Relaxed structures: P-3m1 Sc2C(0001) on C2/c Y2SiO5(20-1)

12 cells of Sc2C(0001) on 2 of Y2SiO5(20-1), with [11-20] along [010]; the film is strained by +3.5% and +0.9% in the plane and +0.0% along its normal. The learned potential PET-MAD placed the film on the substrate, for up to three pairs of terminations. DFT then relaxed up to 6 Å on each side of the interface, with the rest of the substrate held and the rest of the film rigid, and the same atoms of each slab alone.

The interface (36 C, 120 O, 72 Sc, 24 Si and 48 Y atoms), relaxed in r2SCAN+rVV10:
300
Lattice="6.704 0 0 0 17.875 0 0 0 50.4" pbc="T T F"
O 3.131 0.918 7.47
O 6.483 9.856 7.47
O 0.349 5.807 8.021
O 3.701 14.744 8.021
Y 4.958 5.235 8.408
O 4.934 7.508 8.426
Y 1.606 14.173 8.408
O 1.582 16.445 8.426
O 3.585 3.387 8.503
O 0.233 12.325 8.503
Si 2.755 1.951 8.622
Y 0.362 7.988 8.598
Si 6.107 10.889 8.622
Y 3.714 16.925 8.598
O 2.525 8.719 8.845
O 5.877 17.656 8.845
O 1.224 2.347 9.094
O 4.576 11.284 9.094
O 3.182 6.132 9.44
Si 3.66 7.705 9.418
O 6.534 15.07 9.44
Si 0.308 16.643 9.418
Y 5.622 1.935 9.489
Y 2.27 10.873 9.489
Y 1.448 4.76 9.576
Y 4.8 13.697 9.576
O 3.427 1.187 9.953
O 5.942 4.146 9.958
O 0.075 10.125 9.953
O 2.59 13.084 9.958
O 0.807 6.858 10.574
O 4.159 15.795 10.574
O 4.192 8.215 10.861
O 0.84 17.152 10.861
O 6.092 1.834 11.523
O 2.74 10.772 11.523
Y 1.714 1.258 11.667
Y 5.066 10.195 11.667
O 1.453 3.858 11.847
O 4.805 12.796 11.847
Si 0.591 7.222 12.127
Si 3.943 16.159 12.127
Y 5.89 4.036 12.193
Y 2.538 12.974 12.193
O 3.839 4.965 12.294
O 0.487 13.903 12.294
O 6.633 8.68 12.403
O 3.281 17.618 12.403
O 3.361 2.421 12.75
O 6.266 6.15 12.781
O 0.009 11.358 12.75
O 2.914 15.087 12.781
Si 2.741 3.924 12.884
Y 4.201 7.116 12.869
Si 6.093 12.862 12.884
Y 0.849 16.053 12.869
O 1.938 7.293 13.079
O 5.29 16.231 13.079
Y 5.062 0.92 13.271
Y 1.71 9.857 13.271
O 0.649 0.375 13.479
O 4.001 9.313 13.479
O 5.722 2.968 14.144
O 2.37 11.906 14.144
O 2.37 4.363 14.391
O 5.722 13.301 14.391
O 4.001 6.956 15.056
O 0.649 15.894 15.056
Y 1.71 6.412 15.264
Y 5.062 15.349 15.264
O 5.29 0.038 15.456
O 1.938 8.976 15.456
Y 0.849 0.216 15.666
Si 6.093 3.407 15.652
Y 4.201 9.153 15.666
Si 2.741 12.345 15.652
O 2.914 1.182 15.755
O 0.009 4.911 15.785
O 6.266 10.119 15.755
O 3.361 13.848 15.785
O 0.438 2.356 16.32
O 6.695 7.564 16.29
O 3.79 11.293 16.32
O 3.344 16.502 16.29
Si 3.963 0.131 16.423
Y 2.503 3.322 16.408
Si 0.611 9.068 16.423
Y 5.855 12.259 16.408
O 4.766 3.5 16.618
O 1.414 12.437 16.618
Y 4.994 6.064 16.81
Y 1.642 15.001 16.81
O 2.703 5.519 17.018
O 6.055 14.457 17.018
O 4.334 8.112 17.683
O 0.982 17.049 17.683
O 4.334 0.57 17.931
O 0.982 9.507 17.931
O 2.703 3.162 18.595
O 6.055 12.1 18.595
Y 4.994 2.618 18.804
Y 1.642 11.555 18.804
O 4.766 5.182 18.996
O 1.414 14.119 18.996
Y 2.503 5.36 19.206
Si 3.963 8.551 19.191
Y 5.855 14.297 19.206
Si 0.611 17.488 19.191
O 6.695 1.117 19.324
O 0.438 6.325 19.294
O 3.344 10.054 19.324
O 3.79 15.263 19.294
O 0.009 3.771 19.829
O 3.361 12.708 19.829
O 2.914 7.5 19.859
Y 0.849 8.466 19.947
O 6.266 16.437 19.859
Y 4.201 17.403 19.947
Si 6.093 5.274 19.962
Si 2.741 14.212 19.962
O 5.29 8.643 20.157
O 1.938 17.581 20.157
Y 1.71 2.27 20.349
Y 5.062 11.207 20.349
O 4.001 1.725 20.558
O 0.649 10.663 20.558
O 2.37 4.318 21.223
O 5.722 13.255 21.223
O 5.722 5.713 21.47
O 2.37 14.651 21.47
O 0.649 8.306 22.135
O 4.001 17.244 22.135
Y 5.062 7.761 22.343
Y 1.71 16.699 22.343
O 1.938 1.388 22.535
O 5.29 10.326 22.535
O 6.268 2.531 22.737
Si 2.769 4.748 22.729
O 2.917 11.459 22.749
Si 6.132 13.692 22.727
Y 4.207 1.541 22.751
Y 0.852 10.485 22.761
O 0.015 15.209 22.836
O 3.371 6.257 22.852
O 6.665 -0.002 23.339
O 3.829 3.696 23.382
Y 5.899 4.663 23.428
O 3.328 8.927 23.37
O 0.504 12.652 23.367
Y 2.579 13.602 23.446
Si 0.588 1.494 23.453
Si 3.95 10.432 23.47
O 1.448 4.828 23.698
O 4.826 13.769 23.719
Y 1.641 7.389 23.89
Y 5 16.331 23.88
O 6.059 6.847 24.074
O 2.723 15.791 24.077
O 4.289 0.489 24.799
O 0.923 9.381 24.808
O 0.893 1.977 24.965
O 4.264 10.917 24.974
O 6.182 4.522 25.598
O 2.838 13.488 25.626
Y 1.609 3.939 25.898
Y 5 12.886 25.963
O 1.398 6.473 26.075
O 4.81 15.525 26.069
Si 3.984 0.871 26.342
Y 5.829 6.676 26.261
O 3.731 7.64 26.328
Si 0.56 9.812 26.332
Y 2.534 15.633 26.288
O 0.492 16.682 26.286
O 6.61 11.312 26.372
O 3.149 2.288 26.478
O 3.514 5.073 26.485
O 0.139 14.115 26.704
Y 0.911 0.908 26.93
Si 2.787 6.474 26.93
Y 4.099 9.748 26.912
O 6.201 8.769 27.006
Si 6.181 15.596 26.952
Y 5.046 3.486 27.076
Y 1.758 12.41 27.124
O 2.997 17.678 27.065
O 5.362 1.173 27.174
O 1.884 9.991 27.269
O 3.954 11.836 27.709
O 0.63 3.012 27.876
O 2.49 6.445 28.52
O 5.921 15.972 28.515
Sc 2.466 2.319 29.736
Sc 0.793 5.302 29.724
Sc 5.954 2.276 29.764
Sc 4.125 5.332 29.776
Sc 2.53 8.2 29.843
Sc 5.773 8.262 29.817
Sc 4.128 11.275 29.814
Sc 4.197 17.035 29.818
Sc 0.748 17.033 29.941
Sc 2.464 14.157 30.004
Sc 5.879 14.257 29.984
Sc 0.809 11.271 30.06
C 4.164 1.209 30.818
C 2.458 4.267 30.917
C 0.813 1.279 30.994
C 5.871 4.27 30.989
C 4.158 7.24 31.042
C 0.791 7.27 30.963
C 2.475 10.242 31.044
C 5.835 10.23 31.005
C 4.194 13.204 31.042
C 2.489 16.161 31.044
C 0.791 13.233 31.213
C 5.826 16.172 31.238
Sc 4.18 3.274 32.129
Sc 2.51 0.317 32.197
Sc 5.817 0.327 32.246
Sc 0.826 3.309 32.2
Sc 5.844 6.224 32.216
Sc 2.46 6.236 32.251
Sc 0.803 9.193 32.251
Sc 4.157 9.229 32.265
Sc 2.503 12.184 32.365
Sc 5.809 12.205 32.354
Sc 0.808 15.197 32.414
Sc 4.156 15.197 32.365
Sc 0.809 1.34 35.262
Sc 4.161 1.34 35.262
Sc 2.485 4.319 35.262
Sc 5.837 4.319 35.262
Sc 0.809 7.298 35.262
Sc 4.161 7.298 35.262
Sc 2.485 10.277 35.262
Sc 5.837 10.277 35.262
Sc 0.809 13.256 35.262
Sc 4.161 13.256 35.262
Sc 2.485 16.235 35.262
Sc 5.837 16.235 35.262
C 2.485 0.348 36.48
C 5.837 0.348 36.48
C 0.809 3.327 36.48
C 4.161 3.327 36.48
C 2.485 6.307 36.48
C 5.837 6.307 36.48
C 0.809 9.286 36.48
C 4.161 9.286 36.48
C 2.485 12.265 36.48
C 5.837 12.265 36.48
C 0.809 15.244 36.48
C 4.161 15.244 36.48
Sc 2.485 2.337 37.701
Sc 5.837 2.337 37.701
Sc 0.809 5.316 37.701
Sc 4.161 5.316 37.701
Sc 2.485 8.296 37.701
Sc 5.837 8.296 37.701
Sc 0.809 11.275 37.701
Sc 4.161 11.275 37.701
Sc 2.485 14.254 37.701
Sc 5.837 14.254 37.701
Sc 0.809 17.233 37.701
Sc 4.161 17.233 37.701
Sc 0.821 1.321 40.704
Sc 4.173 1.321 40.704
Sc 2.497 4.301 40.704
Sc 5.849 4.301 40.704
Sc 0.821 7.28 40.704
Sc 4.173 7.28 40.704
Sc 2.497 10.259 40.704
Sc 5.849 10.259 40.704
Sc 0.821 13.238 40.704
Sc 4.173 13.238 40.704
Sc 2.497 16.217 40.704
Sc 5.849 16.217 40.704
C 2.495 0.333 41.964
C 5.847 0.333 41.964
C 0.819 3.312 41.964
C 4.171 3.312 41.964
C 2.495 6.291 41.964
C 5.847 6.291 41.964
C 0.819 9.271 41.964
C 4.171 9.271 41.964
C 2.495 12.25 41.964
C 5.847 12.25 41.964
C 0.819 15.229 41.964
C 4.171 15.229 41.964
Sc 2.497 2.319 43.091
Sc 5.849 2.319 43.091
Sc 0.821 5.298 43.091
Sc 4.173 5.298 43.091
Sc 2.497 8.277 43.091
Sc 5.849 8.277 43.091
Sc 0.821 11.257 43.091
Sc 4.173 11.257 43.091
Sc 2.497 14.236 43.091
Sc 5.849 14.236 43.091
Sc 0.821 17.215 43.091
Sc 4.173 17.215 43.091

The strained slab of P-3m1 Sc2C(0001) alone (36 C and 72 Sc atoms), relaxed in r2SCAN+rVV10:
108
Lattice="6.704 0 0 0 17.875 0 0 0 26.88" pbc="T T F"
Sc 2.536 2.285 6.873
Sc 5.888 2.285 6.873
Sc 0.86 5.264 6.872
Sc 4.212 5.264 6.872
Sc 2.536 8.243 6.872
Sc 5.888 8.243 6.872
Sc 0.86 11.223 6.872
Sc 4.212 11.223 6.872
Sc 2.536 14.202 6.873
Sc 5.888 14.202 6.873
Sc 0.86 17.181 6.873
Sc 4.212 17.181 6.873
C 0.86 1.286 7.919
C 4.212 1.286 7.919
C 2.536 4.265 7.919
C 5.888 4.265 7.919
C 0.86 7.244 7.919
C 4.212 7.244 7.919
C 2.536 10.223 7.919
C 5.888 10.223 7.919
C 0.86 13.202 7.919
C 4.212 13.203 7.919
C 2.536 16.182 7.919
C 5.888 16.182 7.919
Sc 2.536 0.3 9.253
Sc 5.888 0.3 9.253
Sc 0.86 3.279 9.253
Sc 4.212 3.279 9.253
Sc 2.536 6.258 9.253
Sc 5.888 6.258 9.253
Sc 0.86 9.237 9.253
Sc 4.212 9.237 9.253
Sc 2.536 12.216 9.253
Sc 5.888 12.216 9.253
Sc 0.86 15.195 9.253
Sc 4.212 15.195 9.253
Sc 0.856 1.331 12.206
Sc 4.208 1.331 12.206
Sc 2.532 4.31 12.206
Sc 5.884 4.31 12.206
Sc 0.856 7.289 12.206
Sc 4.208 7.289 12.206
Sc 2.532 10.268 12.206
Sc 5.884 10.268 12.206
Sc 0.856 13.247 12.206
Sc 4.208 13.247 12.206
Sc 2.532 16.227 12.206
Sc 5.884 16.227 12.206
C 2.532 0.339 13.424
C 5.884 0.339 13.424
C 0.856 3.318 13.424
C 4.208 3.318 13.424
C 2.532 6.298 13.424
C 5.884 6.298 13.424
C 0.856 9.277 13.424
C 4.208 9.277 13.424
C 2.532 12.256 13.424
C 5.884 12.256 13.424
C 0.856 15.235 13.424
C 4.208 15.235 13.424
Sc 2.532 2.328 14.645
Sc 5.884 2.328 14.645
Sc 0.856 5.307 14.645
Sc 4.208 5.307 14.645
Sc 2.532 8.287 14.645
Sc 5.884 8.287 14.645
Sc 0.856 11.266 14.645
Sc 4.208 11.266 14.645
Sc 2.532 14.245 14.645
Sc 5.884 14.245 14.645
Sc 0.856 17.224 14.645
Sc 4.208 17.224 14.645
Sc 0.869 1.312 17.648
Sc 4.221 1.312 17.648
Sc 2.545 4.292 17.648
Sc 5.897 4.292 17.648
Sc 0.869 7.271 17.648
Sc 4.221 7.271 17.648
Sc 2.545 10.25 17.648
Sc 5.897 10.25 17.648
Sc 0.869 13.229 17.648
Sc 4.221 13.229 17.648
Sc 2.545 16.208 17.648
Sc 5.897 16.208 17.648
C 2.542 0.324 18.907
C 5.894 0.324 18.907
C 0.866 3.303 18.907
C 4.218 3.303 18.907
C 2.542 6.282 18.907
C 5.894 6.282 18.907
C 0.866 9.261 18.907
C 4.218 9.261 18.907
C 2.542 12.241 18.907
C 5.894 12.241 18.907
C 0.866 15.22 18.907
C 4.218 15.22 18.907
Sc 2.544 2.31 20.035
Sc 5.896 2.31 20.035
Sc 0.868 5.289 20.035
Sc 4.22 5.289 20.035
Sc 2.544 8.268 20.035
Sc 5.896 8.268 20.035
Sc 0.868 11.248 20.035
Sc 4.22 11.248 20.035
Sc 2.544 14.227 20.035
Sc 5.896 14.227 20.035
Sc 0.868 17.206 20.035
Sc 4.22 17.206 20.035
